Relaxed structures: In0.3125Al0.375Ga0.3125As/InAs0.1875P0.8125 on InP(110)

Each layer is strained to the substrate's lattice, and an alloy is one quasirandom cell.

A superlattice of the two layers (Al12As38Ga10In42P26), relaxed in r2SCAN:
128
Lattice="8.3226 0 0 0 11.77 0 0 0 33.0417" pbc="T T T"
Ga 4.162 0.049 1.006
Al 0.001 0.056 0.996
In 4.16 5.916 0.997
Al 8.32 5.949 1.01
As 6.249 10.446 1.01
As 6.347 4.446 1.119
As 1.972 4.454 1.075
As 2.075 10.439 1.056
As 8.318 7.559 2.899
As 0.006 1.508 3.004
As 4.157 1.534 2.996
Al 2.063 2.911 2.979
As 4.168 7.64 2.979
Al 2.068 8.969 3.032
Al 6.256 8.97 2.963
Al 6.261 2.913 3.052
As 2.085 4.37 4.916
As 6.252 10.444 4.923
Ga 8.318 0.046 5.005
Ga 4.166 0.052 5.007
In 4.168 5.94 4.982
In 8.32 5.937 4.985
As 6.242 4.313 5.075
As 2.069 10.398 5.065
As 4.251 1.436 7.074
As 8.23 1.409 7.065
In 2.065 2.915 7.078
Ga 6.257 2.91 7.107
As 0.102 7.426 7.145
As 4.064 7.51 7.064
In 6.261 8.939 7.074
Ga 2.069 8.955 7.102
Ga 4.165 0.049 9.113
Al 8.318 0.047 9.114
As 6.343 4.403 9.112
Al 0.004 5.944 9.113
In 4.164 5.928 9.138
As 2.077 10.419 9.112
As 1.979 4.463 9.196
As 6.245 10.469 9.198
As 8.311 7.547 11.002
As 0.012 1.517 11.099
As 4.151 1.546 11.086
Al 2.063 2.923 11.097
Al 6.261 2.921 11.112
As 4.168 7.629 11.14
Al 2.066 8.958 11.12
Al 6.254 8.952 11.111
As 2.081 4.378 13.039
Ga 4.168 0.042 13.076
Ga 8.313 0.05 13.097
As 6.246 4.321 13.148
In 4.168 5.933 13.14
In 8.319 5.944 13.09
As 6.25 10.44 13.059
As 2.071 10.395 13.162
As 4.268 1.433 15.113
As 8.215 1.444 15.123
In 2.086 2.877 15.167
Ga 6.234 2.924 15.189
As 0.092 7.481 15.206
As 4.067 7.48 15.24
Ga 2.084 8.94 15.209
In 6.236 8.941 15.217
P 6.221 4.305 17.147
In 8.277 5.825 17.243
P 2.095 10.229 17.204
As 2.098 4.354 17.308
In 4.204 5.882 17.308
In 0 11.685 17.261
In 4.159 11.739 17.297
P 6.224 10.273 17.369
In 6.202 2.932 19.332
In 2.118 8.791 19.338
P 4.165 1.405 19.41
As 8.32 1.406 19.404
P 4.173 7.288 19.43
As 8.31 7.278 19.413
In 6.204 8.804 19.44
In 2.121 2.899 19.468
P 6.227 4.337 21.48
P 2.095 4.356 21.545
In 4.167 5.835 21.528
P 2.094 10.221 21.471
P 6.229 10.237 21.534
In 4.164 11.714 21.509
In 8.321 11.67 21.538
In 8.316 5.791 21.561
P 4.168 1.385 23.608
P 8.315 1.39 23.602
In 2.087 2.834 23.58
In 6.233 2.87 23.579
P 4.169 7.308 23.6
P 8.315 7.305 23.611
In 2.087 8.767 23.579
In 6.236 8.776 23.612
As 2.094 4.344 25.708
P 6.225 4.338 25.678
In 8.279 5.83 25.685
In 4.201 5.874 25.693
P 2.094 10.23 25.679
P 6.23 10.237 25.7
In 0.002 11.681 25.678
In 4.16 11.723 25.719
P 4.173 1.382 27.847
As 8.313 1.392 27.835
In 6.201 2.921 27.806
P 4.171 7.301 27.802
In 2.12 8.806 27.799
In 6.205 8.821 27.815
In 2.124 2.878 27.865
As 8.316 7.293 27.851
P 2.101 4.341 29.941
P 6.223 4.333 29.934
In 4.164 5.842 29.896
P 2.093 10.234 29.916
P 6.23 10.238 29.921
In 8.322 5.781 29.991
In 4.164 11.725 29.975
In 8.32 11.672 29.981
P 4.16 7.338 31.946
In 2.071 2.872 32.017
In 6.252 2.871 32.032
In 2.069 8.788 32.017
In 6.253 8.781 32
P 0.003 1.37 32.072
P 4.159 1.397 32.094
P 8.322 7.259 32.081
